Crystal record: V4TeSe (Imma)

This crystal was modelled from V2Se (P4/nmm; itself a constructed crystal) by replacing 50% of the Se by Te in an ordered pattern.

The DFT code relaxed the cell in r2SCAN+D3(BJ), with the DFT code's soft PAW datasets, plane waves to 500 eV, Gaussian smearing of 0.1 eV. That geometry also served for the hybrid HSEsol. A copy was also relaxed with the hybrid HSE06+D3(BJ) and rVV10.

Computing times, on virtual CPUs of a shared AMD EPYC server
Method | k-points | One run
r2SCAN+D3(BJ) | 7×7×7 | 2.3 min on 1 CPU
rVV10 | 7×7×7 | 88 s on 1 CPU
r2SCAN+rVV10 | 7×7×7 | 89 s on 1 CPU
HSEsol | 7×7×7 | 59 s on 16 CPUs
HSE06+D3(BJ) | 7×7×7 | 70 s on 12 CPUs
PBEsol+DMFT (w2dynamics) | 8×8×8 | not given
One run is the wall time to compute the 12-atom cell from scratch, at fixed geometry with those k-points, plus any analysis of its bands, orbitals and charges, which differs between methods. DMFT's k-points and times are for primitive cells, which can have fewer atoms, and one run covers its bands and all the iterations of its loop.

HSE06+D3(BJ): In tests on layered crystals, this functional made a layer's own lattice about 1% too small, and put the layers about 3% too close. HSE06+D3(BJ) tends to make a metal's bands too wide and its moments too large, so a GGA is often nearer to measurement. HSEsol tends to make a metal's bands too wide and its moments too large, so a GGA is often nearer to measurement. HSEsol is HSE06's screened hybrid on PBEsol in place of PBE. The density of states is a broadened average over interpolated bands, and can be 20% or more from the value at the Fermi level itself.

The crystal is orthorhombic (Imma). Its primitive cell in fractional coordinates:
a, b, c = 4.495, 4.469, 10.624 Å; α, β, γ = 102.14°, 102.21°, 90°
V 0.7855 0.7855 0.0709
V 0.2819 0.2819 0.0638
V 0.7145 0.2145 0.9291
V 0.2181 0.7181 0.9362
V 0.1475 0.1475 0.795
V 0.6474 0.6474 0.7949
V 0.3525 0.8525 0.205
V 0.8526 0.3526 0.2051
Te 0.9289 0.9289 0.3577
Te 0.5711 0.0711 0.6423
Se 0.4077 0.4077 0.3153
Se 0.0923 0.5923 0.6847

Property | Method and value
Formation energy (eV/atom) | r2SCAN+D3(BJ) gives −0.348, HSE06+D3(BJ) gives −0.382, rVV10 gives −0.246
Volume per atom (Å³) | r2SCAN+D3(BJ) gives 16.97, HSE06+D3(BJ) gives 15.59, rVV10 gives 17.89
Density of states within 0.4 eV of E_F (states/eV per atom) | r2SCAN+D3(BJ) gives 0.77, HSE06+D3(BJ) gives 0.54, rVV10 gives 0.88, HSEsol gives 0.57

It has no band gap in r2SCAN+D3(BJ), and the states at the Fermi level are mainly V d. It has none in HSEsol or HSE06+D3(BJ) either. Dynamical mean-field theory (PBEsol+DMFT in w2dynamics; U = 4.9 eV and J = 0.64 eV on V d; a static U of 3 eV on Se p and 2 eV on Te p) describes the paramagnet at 600 K. Such results depend on U and J, and some true Mott insulators stay metals. The paramagnet is a Fermi liquid. It has a mass enhancement of 1.3 and no large unscreened d moment.

At 0 K, rVV10 finds almost no stiffness against one strain.